Relaxed structures from a DFT study of Cu on Ga's site at the Ga core of the 90° Shockley partial in GaAs (F-43m)

They can include metastable forms and reference structures, such as a clean host or a free molecule. Learned potentials proposed many of the starting structures, and made any amorphous part.

The defect in the dipole's cell (As288CuGa287), relaxed in r2SCAN:
576
Lattice="19.6274 -19.6999 0.0151 21.968 19.6999 -0.0305 0 0 16.0337" pbc="T T T"
As 20.447 -16.821 0.029
Ga 22.736 -15.984 0.034
As 15.683 -13.537 0.02
As 22.626 -13.528 0.021
Ga 18.005 -12.712 0.022
Ga 24.904 -12.66 0.013
As 10.983 -10.256 0.031
As 17.972 -10.253 0.012
As 24.877 -10.218 0.003
Ga 13.321 -9.429 0.005
Ga 20.291 -9.432 0.009
As 20.326 -6.974 0.001
As 27.2 -6.968 -0.003
Ga 29.507 -6.19 0.016
Ga 22.64 -6.144 -0.001
Ga 8.668 -6.047 0.032
As 36.24 -3.792 -0.007
As 29.565 -3.732 0.009
As 8.661 -3.559 0.039
Ga 3.852 -2.855 0.038
Ga 1.147 0.424 0.046
As 35.448 2.825 0.012
As 7.616 3.001 0.017
Ga 23.446 3.717 -0.012
Ga 37.763 3.707 0
As 16.643 6.117 -0.005
As 30.596 6.107 0.036
As 23.57 6.173 -0.004
Ga 18.948 6.952 -0.008
Ga 25.906 6.994 0.004
Ga 32.936 6.956 0.007
As 12.137 9.426 -0.013
As 19.003 9.41 0
As 25.961 9.46 0.003
Ga 14.432 10.212 0.024
Ga 21.305 10.254 -0.004
Ga 28.293 10.297 0.018
As 21.289 12.714 -0.005
As 28.303 12.775 0.007
Ga 16.696 13.466 -0.007
Ga 23.597 13.548 -0.003
As 23.506 16.006 -0.007
Ga 18.863 16.799 -0.011
As 3.504 -0.404 0.12
Ga 30.578 3.622 0.088
As 14.411 12.651 0.068
Ga 31.877 -3.011 0.216
Ga 8.213 0.62 0.259
As 32.435 -0.623 0.729
Cu 10.539 0.615 1.612
As 34.732 -0.615 1.749
As 12.256 -3.625 1.921
As 28.786 -0.467 1.945
As 14.924 -0.394 1.92
Ga 17.295 0.401 1.948
Ga 24.302 0.434 1.925
As 16.991 -16.819 2.023
Ga 19.296 -15.984 2.031
As 19.175 -13.533 2.023
As 26.039 -13.462 2.013
Ga 14.474 -12.753 2.025
Ga 21.479 -12.71 2.024
As 14.47 -10.273 2.018
As 21.442 -10.255 2.012
As 28.3 -10.222 1.995
Ga 30.616 -9.495 2.001
Ga 9.817 -9.392 2.038
Ga 16.804 -9.44 2.018
Ga 23.741 -9.421 2.012
As 30.609 -7.068 2.006
As 16.844 -6.973 2.014
As 23.77 -6.97 2.002
As 9.84 -6.902 2.035
Ga 19.178 -6.154 2.006
Ga 26.073 -6.159 1.999
Ga 12.193 -6.088 1.969
As 19.299 -3.694 2.003
As 26.165 -3.704 1.993
As 5.088 -3.64 2.04
Ga 35.115 -3.034 2.013
Ga 21.633 -2.857 1.991
Ga 28.471 -2.924 2.01
Ga 14.644 -2.841 1.964
As 21.943 -0.407 1.97
Ga 39.294 0.43 1.984
As 17.637 2.847 1.979
As 4.245 2.89 2.026
As 10.801 2.932 1.966
As 24.613 2.88 1.98
Ga 34.156 3.572 2.016
Ga 13.075 3.72 1.988
Ga 19.958 3.686 1.981
Ga 26.991 3.676 1.995
Ga 6.483 3.805 2.021
As 20.095 6.143 1.993
As 27.076 6.145 2.001
As 34.1 6.071 2.003
As 13.223 6.168 1.991
Ga 15.523 6.947 2
Ga 29.427 6.948 2.044
Ga 22.409 6.987 1.996
Ga 8.697 7.052 1.964
As 15.565 9.394 2.02
As 22.468 9.447 2.001
As 29.462 9.435 2.022
Ga 17.856 10.224 2.004
Ga 24.787 10.282 2.004
As 17.835 12.678 2.007
As 24.784 12.746 2.002
Ga 20.121 13.519 1.999
Ga 27.109 13.593 2.01
As 20.022 15.975 1.991
Ga 22.305 16.816 1.992
As 21.986 19.274 2.002
Ga 32.896 -6.296 2.115
Ga 7.43 -2.762 2.076
Ga 4.722 0.455 2.089
As 31.703 2.776 2.142
As 32.861 -3.865 2.241
As 7.157 -0.299 2.278
Ga 31.032 0.402 2.453
As 11.544 -0.337 3.602
As 38.095 -0.431 3.927
Ga 27.636 0.412 3.898
Ga 35.708 0.414 3.888
As 20.446 -16.825 4.034
Ga 22.734 -15.989 4.049
As 15.68 -13.55 4.025
As 22.62 -13.538 4.03
Ga 18.003 -12.723 4.024
Ga 24.904 -12.697 4.034
As 10.982 -10.267 4.035
As 17.976 -10.264 4.016
As 24.862 -10.254 4.018
Ga 27.156 -9.454 4.006
Ga 13.311 -9.406 4.018
Ga 20.293 -9.439 4.015
As 20.33 -6.982 4.005
As 27.158 -7.023 4.006
As 13.335 -6.924 4.001
Ga 29.47 -6.324 4.01
Ga 15.683 -6.113 4.011
Ga 22.641 -6.147 4.004
Ga 8.678 -6.009 4.046
As 29.464 -3.909 3.999
As 36.249 -3.768 4.035
As 22.757 -3.691 3.992
As 15.769 -3.645 4.01
Ga 3.82 -2.869 4.029
Ga 18.139 -2.854 3.997
Ga 25.07 -2.865 3.991
Ga 11.172 -2.721 3.953
As 3.494 -0.411 4.036
As 18.4 -0.403 3.992
As 25.333 -0.412 3.962
Ga 1.162 0.423 4.008
Ga 13.854 0.387 3.977
Ga 20.781 0.421 3.975
As 14.223 2.847 3.954
As 28.135 2.835 4.022
As 21.105 2.869 3.98
As 35.419 2.855 4.004
As 7.546 3.027 4.045
Ga 16.521 3.669 3.986
Ga 23.447 3.703 3.982
Ga 37.761 3.694 3.989
Ga 9.808 3.884 3.958
As 16.651 6.126 4.001
As 23.572 6.164 3.994
As 9.813 6.298 3.98
Ga 32.938 6.942 4.016
Ga 12.122 7.014 3.992
Ga 18.952 6.954 3.998
Ga 25.907 6.989 4.001
As 12.128 9.445 4.004
As 19.003 9.408 4.003
As 25.962 9.458 4.004
Ga 14.436 10.193 4.032
Ga 21.302 10.25 4.004
Ga 28.296 10.3 4.018
As 21.282 12.708 4.003
As 28.311 12.783 4.012
Ga 16.695 13.48 4.018
Ga 23.586 13.537 4.002
As 23.485 15.994 3.996
Ga 18.866 16.816 3.987
As 8.708 -3.509 4.065
Ga 30.561 3.615 4.136
As 30.589 6.1 4.078
As 14.428 12.624 4.076
Ga 31.674 -3.036 4.244
Ga 8.073 0.65 4.413
As 31.155 -0.632 4.773
Ga 10.302 0.604 5.433
As 28.846 -0.612 5.758
As 34.79 -0.48 5.937
Ga 39.275 0.415 5.942
As 10.904 2.952 5.919
As 16.966 -16.832 6.028
Ga 19.277 -16.001 6.037
As 19.164 -13.546 6.032
Ga 14.512 -12.714 6.03
Ga 21.47 -12.721 6.034
As 21.433 -10.265 6.023
As 14.491 -10.249 6.015
As 28.298 -10.224 6.017
Ga 30.609 -9.479 6.027
Ga 9.816 -9.401 6.04
Ga 16.82 -9.429 6.016
Ga 23.731 -9.431 6.02
As 16.859 -6.969 5.999
As 23.756 -6.981 6.012
As 30.608 -7.047 6.036
As 9.831 -6.913 6.043
Ga 26.059 -6.185 6.01
Ga 12.178 -6.066 6.017
Ga 19.188 -6.149 6.003
As 5.008 -3.702 6.036
As 19.31 -3.693 5.986
As 26.127 -3.74 6.005
As 12.226 -3.585 6.014
Ga 28.428 -3.017 5.983
Ga 21.641 -2.856 5.992
Ga 35.091 -2.944 6.022
Ga 7.312 -2.817 6.042
Ga 14.623 -2.789 6.038
As 21.935 -0.406 5.971
Ga 17.253 0.413 6.022
Ga 24.265 0.446 5.973
As 4.22 2.879 6.049
As 17.657 2.857 5.988
As 24.59 2.889 5.995
Ga 13.193 3.722 5.969
Ga 19.975 3.684 5.988
Ga 26.953 3.702 5.996
Ga 34.236 3.687 6.046
As 20.101 6.144 6
As 34.154 6.149 6.019
As 13.241 6.17 5.985
As 27.062 6.162 6.013
Ga 8.686 7.044 5.996
Ga 15.539 6.959 6.01
Ga 22.414 6.976 6
As 15.571 9.402 6.034
As 22.462 9.434 6.007
As 29.452 9.448 6.03
Ga 17.866 10.221 6.009
Ga 24.778 10.257 6.009
As 17.847 12.668 6.011
As 24.755 12.716 6.008
Ga 20.126 13.531 6.006
Ga 27.071 13.544 6.01
As 20.024 15.989 5.997
Ga 22.31 16.826 6.001
As 22.007 19.287 5.984
As 26.031 -13.485 6.053
Ga 32.904 -6.288 6.09
As 14.852 -0.333 6.108
Ga 4.47 0.416 6.104
Ga 6.475 3.773 6.063
Ga 29.409 6.973 6.053
As 32.876 -3.852 6.173
As 6.738 -0.412 6.172
As 31.904 2.826 6.156
Ga 32.558 0.445 6.464
As 10.178 -0.401 7.697
Ga 10.827 -2.788 7.925
As 25.479 -0.405 7.919
Ga 27.879 0.427 7.89
Ga 35.949 0.388 7.894
Ga 9.861 3.786 7.947
As 20.428 -16.829 8.049
As 15.686 -13.545 8.036
As 22.619 -13.535 8.043
Ga 18.006 -12.718 8.037
Ga 24.897 -12.667 8.041
As 10.981 -10.259 8.047
As 17.975 -10.259 8.023
As 24.875 -10.222 8.028
Ga 13.318 -9.429 8.021
Ga 20.291 -9.433 8.024
Ga 27.174 -9.408 8.016
As 13.362 -6.959 7.993
As 20.329 -6.974 8.012
As 27.199 -6.964 8.019
Ga 29.508 -6.191 8.032
Ga 8.602 -6.12 8.048
Ga 15.708 -6.147 8.004
Ga 22.641 -6.139 8.013
As 36.243 -3.792 8.01
As 15.833 -3.691 7.983
As 22.761 -3.679 8
As 29.567 -3.732 8.027
Ga 18.186 -2.868 7.994
Ga 25.078 -2.847 8
As 18.504 -0.421 7.961
As 38.254 -0.435 7.987
Ga 20.824 0.426 7.969
As 35.449 2.822 8.03
As 7.622 2.881 8.029
As 21.115 2.874 7.996
As 28.167 2.865 7.98
As 14.34 3.004 7.992
Ga 23.447 3.712 8.001
Ga 37.765 3.7 8.018
Ga 16.62 3.751 7.998
As 9.827 6.221 7.976
As 16.698 6.187 8.013
As 23.566 6.166 8.01
Ga 12.127 6.987 7.989
Ga 18.991 6.993 8.008
Ga 25.898 6.979 8.019
Ga 32.935 6.954 8.024
As 12.131 9.418 8.002
As 19.02 9.439 8.017
As 25.943 9.439 8.02
Ga 14.428 10.208 8.039
Ga 21.317 10.267 8.012
Ga 28.27 10.261 8.035
As 21.287 12.722 8.013
As 28.251 12.724 8.023
Ga 16.696 13.466 8.009
Ga 23.591 13.545 8.015
As 23.487 16 8.011
Ga 18.868 16.8 8.007
Ga 22.715 -15.992 8.056
As 8.514 -3.664 8.056
Ga 3.824 -2.865 8.054
As 3.458 -0.416 8.147
Ga 1.12 0.415 8.073
Ga 7.901 0.397 8.145
Ga 30.576 3.622 8.104
As 30.593 6.107 8.052
As 14.41 12.648 8.084
Ga 31.88 -3.011 8.233
Ga 13.86 0.618 8.221
As 32.436 -0.622 8.748
Ga 11.644 0.62 9.316
As 34.733 -0.616 9.768
As 12.256 -3.584 9.868
Ga 24.308 0.438 9.936
As 10.958 2.938 9.927
As 16.989 -16.822 10.046
As 19.172 -13.536 10.043
As 26.042 -13.503 10.025
Ga 14.475 -12.76 10.039
Ga 21.475 -12.711 10.043
As 14.475 -10.283 10.025
As 21.439 -10.255 10.029
As 28.299 -10.238 10.009
Ga 30.612 -9.498 10.015
Ga 16.808 -9.448 10.027
Ga 23.736 -9.416 10.028
As 30.607 -7.071 10.023
As 16.854 -6.982 10.015
As 23.766 -6.964 10.018
As 9.838 -6.901 10.044
Ga 19.184 -6.155 10.016
Ga 12.19 -6.065 9.961
Ga 26.069 -6.15 10.016
As 19.314 -3.695 10.005
As 26.16 -3.695 10.009
Ga 35.115 -3.036 10.03
Ga 21.643 -2.851 10.002
Ga 28.468 -2.922 10.026
Ga 14.693 -2.821 9.966
As 28.778 -0.464 9.96
As 15.212 -0.408 9.987
As 21.955 -0.401 9.972
Ga 17.493 0.41 10.001
Ga 39.303 0.428 10.019
As 4.238 2.871 10.04
As 17.697 2.869 10.002
As 24.613 2.883 9.998
Ga 34.154 3.57 10.033
Ga 19.998 3.701 10.008
Ga 26.99 3.677 10.013
Ga 6.491 3.751 10.004
Ga 13.2 3.821 9.975
As 27.076 6.146 10.019
As 34.099 6.069 10.02
As 13.261 6.241 10.012
As 20.116 6.156 10.013
Ga 8.693 7.031 9.97
Ga 15.565 6.987 10.019
Ga 22.423 6.992 10.017
As 15.58 9.423 10.039
As 22.47 9.45 10.019
As 29.462 9.433 10.039
Ga 17.871 10.243 10.024
Ga 24.786 10.276 10.024
As 17.841 12.692 10.027
As 24.771 12.737 10.023
Ga 20.128 13.528 10.021
Ga 27.091 13.574 10.032
As 20.025 15.982 10.014
Ga 22.309 16.82 10.02
Ga 19.292 -15.989 10.055
Ga 9.819 -9.392 10.056
Ga 32.895 -6.3 10.132
As 5.044 -3.666 10.064
Ga 7.366 -2.791 10.107
Ga 4.673 0.426 10.133
Ga 29.428 6.947 10.063
As 22.001 19.278 10.054
As 31.7 2.776 10.158
As 32.861 -3.869 10.258
As 7.054 -0.34 10.301
Ga 31.026 0.402 10.468
As 11.785 -0.367 11.61
Ga 11.22 -2.759 11.928
Ga 27.631 0.414 11.917
Ga 35.704 0.415 11.908
Ga 9.839 3.824 11.946
As 15.679 -13.55 12.042
As 22.621 -13.541 12.047
Ga 18.001 -12.722 12.042
Ga 24.905 -12.702 12.032
As 17.974 -10.264 12.032
As 24.862 -10.256 12.027
Ga 27.154 -9.451 12.012
Ga 13.315 -9.416 12.018
Ga 20.29 -9.437 12.031
As 20.328 -6.98 12.021
As 27.155 -7.02 12.018
As 13.347 -6.938 11.982
Ga 29.468 -6.323 12.026
Ga 15.699 -6.139 12.014
Ga 22.638 -6.142 12.02
As 29.46 -3.908 12.015
As 15.813 -3.678 11.994
As 22.755 -3.686 12.01
Ga 18.178 -2.863 12.006
Ga 25.067 -2.859 12.01
As 18.526 -0.417 12.04
As 25.327 -0.407 11.983
As 38.091 -0.431 11.952
Ga 14.076 0.386 11.968
Ga 20.865 0.424 12.015
As 28.134 2.837 12.041
As 14.263 2.866 11.963
As 21.125 2.877 12.014
As 35.417 2.856 12.022
As 7.575 2.984 12.032
Ga 16.554 3.682 11.999
Ga 23.461 3.711 12.01
Ga 37.759 3.694 12.01
As 16.67 6.138 12.02
As 23.581 6.172 12.017
As 9.833 6.254 11.962
Ga 32.937 6.941 12.033
Ga 12.126 7.026 12.011
Ga 18.968 6.963 12.015
Ga 25.914 6.996 12.022
As 19.012 9.417 12.023
As 12.125 9.453 12.023
As 25.969 9.466 12.024
Ga 21.31 10.258 12.024
Ga 28.303 10.309 12.036
As 21.288 12.715 12.025
As 28.322 12.794 12.029
Ga 16.695 13.482 12.039
Ga 23.593 13.545 12.027
As 23.494 16.001 12.024
Ga 18.865 16.817 12.009
As 20.453 -16.826 12.059
Ga 22.742 -15.994 12.063
As 10.984 -10.267 12.052
Ga 8.693 -5.996 12.057
As 36.248 -3.766 12.055
As 8.73 -3.487 12.069
Ga 3.832 -2.862 12.069
As 3.544 -0.402 12.134
Ga 1.195 0.424 12.07
As 30.589 6.1 12.096
Ga 14.437 10.196 12.052
As 14.427 12.626 12.096
Ga 30.56 3.615 12.153
Ga 31.671 -3.037 12.26
Ga 8.146 0.605 12.376
As 31.149 -0.633 12.787
Ga 10.421 0.619 13.349
As 28.841 -0.613 13.775
As 10.886 2.978 13.949
As 16.969 -16.827 14.047
As 26.042 -13.471 14.05
Ga 14.511 -12.71 14.045
Ga 21.471 -12.718 14.049
As 21.432 -10.262 14.039
As 14.489 -10.246 14.029
As 28.302 -10.224 14.015
Ga 30.611 -9.473 14.046
Ga 16.819 -9.431 14.034
Ga 23.731 -9.43 14.03
As 16.859 -6.973 14.02
As 23.754 -6.981 14.026
Ga 19.189 -6.154 14.024
Ga 26.057 -6.186 14.025
Ga 12.209 -6.106 14.004
As 19.314 -3.698 14.014
As 26.123 -3.741 14.022
As 12.294 -3.642 13.975
Ga 28.424 -3.018 14
Ga 14.678 -2.857 14.013
Ga 21.645 -2.858 14.018
Ga 35.086 -2.943 14.04
As 34.782 -0.479 13.953
As 21.958 -0.409 14.026
Ga 17.351 0.407 14.036
Ga 24.281 0.447 14.011
Ga 39.272 0.42 13.964
As 17.648 2.855 14.017
As 24.598 2.892 14.022
Ga 13.173 3.729 13.956
Ga 19.973 3.689 14.017
Ga 26.959 3.706 14.019
Ga 6.497 3.794 14.035
As 20.102 6.146 14.022
As 13.241 6.175 13.999
As 27.067 6.167 14.033
As 34.154 6.15 14.036
Ga 8.7 7.044 13.975
Ga 15.538 6.956 14.024
Ga 22.418 6.983 14.022
As 22.471 9.443 14.026
As 29.459 9.457 14.048
Ga 17.866 10.219 14.027
Ga 24.79 10.275 14.029
As 17.848 12.667 14.03
As 24.781 12.738 14.028
Ga 20.127 13.53 14.025
Ga 27.105 13.579 14.032
As 20.026 15.99 14.017
Ga 22.313 16.828 14.024
As 22.004 19.287 14.014
Ga 19.283 -15.996 14.056
As 19.165 -13.541 14.05
Ga 9.821 -9.393 14.058
As 30.606 -7.043 14.053
As 9.85 -6.901 14.054
Ga 32.903 -6.285 14.109
As 5.072 -3.659 14.061
Ga 7.398 -2.77 14.088
As 14.984 -0.409 14.063
As 4.252 2.885 14.061
Ga 34.234 3.689 14.064
Ga 29.413 6.978 14.073
As 15.572 9.4 14.053
As 32.872 -3.851 14.189
Ga 4.633 0.437 14.177
As 31.904 2.826 14.173
As 6.989 -0.339 14.323
Ga 32.551 0.444 14.478
As 11.134 -0.323 15.612
Ga 11.059 -2.763 15.94
As 25.489 -0.41 15.95
Ga 27.886 0.425 15.912
Ga 35.941 0.391 15.908
Ga 27.179 -9.414 16.024
As 13.362 -6.962 16.015
Ga 15.708 -6.153 16.029
As 15.825 -3.698 16.019
As 22.76 -3.684 16.026
Ga 18.177 -2.878 16.02
Ga 25.078 -2.852 16.022
As 18.482 -0.43 16.021
As 38.24 -0.436 15.997
Ga 20.811 0.423 16.013
Ga 13.664 0.455 15.971
As 14.168 2.881 16.004
As 21.109 2.872 16.02
As 28.172 2.864 15.999
Ga 16.502 3.657 16.017
Ga 9.862 3.873 16
As 9.829 6.288 15.98
Ga 12.138 6.997 16.011
